Relaxed surfaces of CdTeLiBr (Pmn21)

Miller indices refer to the conventional cell with roughly a = 4.5 Å, b = 7.5 Å, c = 7.2 Å. A slab's termination, or an adsorbate's site, needn't be the most stable one. Unless it was free, the lattice is the bulk crystal's, which may come from another functional.

A (010) slab (4 Br, 4 Cd, 4 Li and 4 Te atoms), relaxed in r2SCAN with the first 8 atoms held:
16
Lattice="4.491 0 0 0 7.2967 0 0 0 27.3794" pbc="T T F"
Te 0 4.574 10.745
Cd 0 0.016 11.222
Cd 2.245 3.664 12.097
Te 2.245 0.926 12.575
Br 2.245 4.55 14.805
Li 2.245 7.168 15.159
Li 0 3.52 15.775
Br 0 0.902 16.13
Br 2.245 4.527 7.235
Li 2.245 6.863 8.004
Li 0 3.625 8.075
Br 0 0.854 8.462
Te 0 4.618 18.305
Cd 0 0.061 18.932
Cd 2.245 3.347 19.262
Te 2.245 0.87 20.362

A (120) slab (8 Br, 8 Cd, 8 Li and 8 Te atoms), relaxed in r2SCAN with the first 13 atoms held:
32
Lattice="7.2967 0 0 0 11.7754 0 0 0 25.4279" pbc="T T F"
Br 4.55 3.747 10.806
Li 7.168 3.976 11.076
Cd 3.664 10.345 11.645
Te 0.926 10.654 12.009
Te 4.574 7.758 12.065
Cd 0.016 8.067 12.43
Li 3.52 2.661 12.998
Br 0.902 2.89 13.269
Br 4.55 0.321 13.71
Li 7.168 0.55 13.98
Cd 3.664 6.92 14.549
Te 0.926 7.229 14.913
Te 4.574 4.333 14.97
Br 0.817 9.527 7.845
Br 4.492 7.01 8.023
Li 3.231 9.117 7.994
Li 6.812 7.584 8.684
Te 0.696 2.509 8.759
Te 4.6 11.252 9.157
Cd 3.204 1.801 9.288
Cd 0.081 11.709 9.539
Li 3.515 6.042 10.114
Br 0.9 6.276 10.427
Cd 0.017 4.649 15.424
Li 3.606 11.117 15.972
Br 0.889 11.456 16.146
Li 6.938 9.261 16.222
Br 4.547 8.813 16.375
Cd 3.436 2.969 17.114
Cd 6.819 1.629 17.753
Te 0.96 3.904 17.947
Te 4.38 0.693 18.29

A (100) slab (6 Br, 6 Cd, 6 Li and 6 Te atoms), relaxed in r2SCAN:
24
Lattice="7.2967 0 0 0 7.6147 0 0 0 25.6074" pbc="T T F"
Te 4.482 6.984 6.734
Br 0.96 4.534 7.627
Li 3.461 4.675 7.812
Cd 6.933 6.886 7.808
Cd 3.745 0.389 9.177
Te 1.005 0.914 9.506
Br 4.596 3.168 9.526
Li 7.186 3.444 9.634
Te 4.623 6.752 11.54
Li 3.584 4.16 11.705
Br 0.974 4.481 11.777
Cd 0.072 7.196 11.78
Cd 3.721 0.418 13.827
Br 4.622 3.134 13.83
Li 7.233 3.455 13.902
Te 0.975 0.863 14.067
Li 3.537 4.171 15.973
Br 0.948 4.446 16.082
Te 4.653 6.701 16.101
Cd 0.097 7.225 16.43
Cd 3.284 0.729 17.799
Li 7.109 2.94 17.795
Br 4.608 3.081 17.98
Te 0.834 0.631 18.874
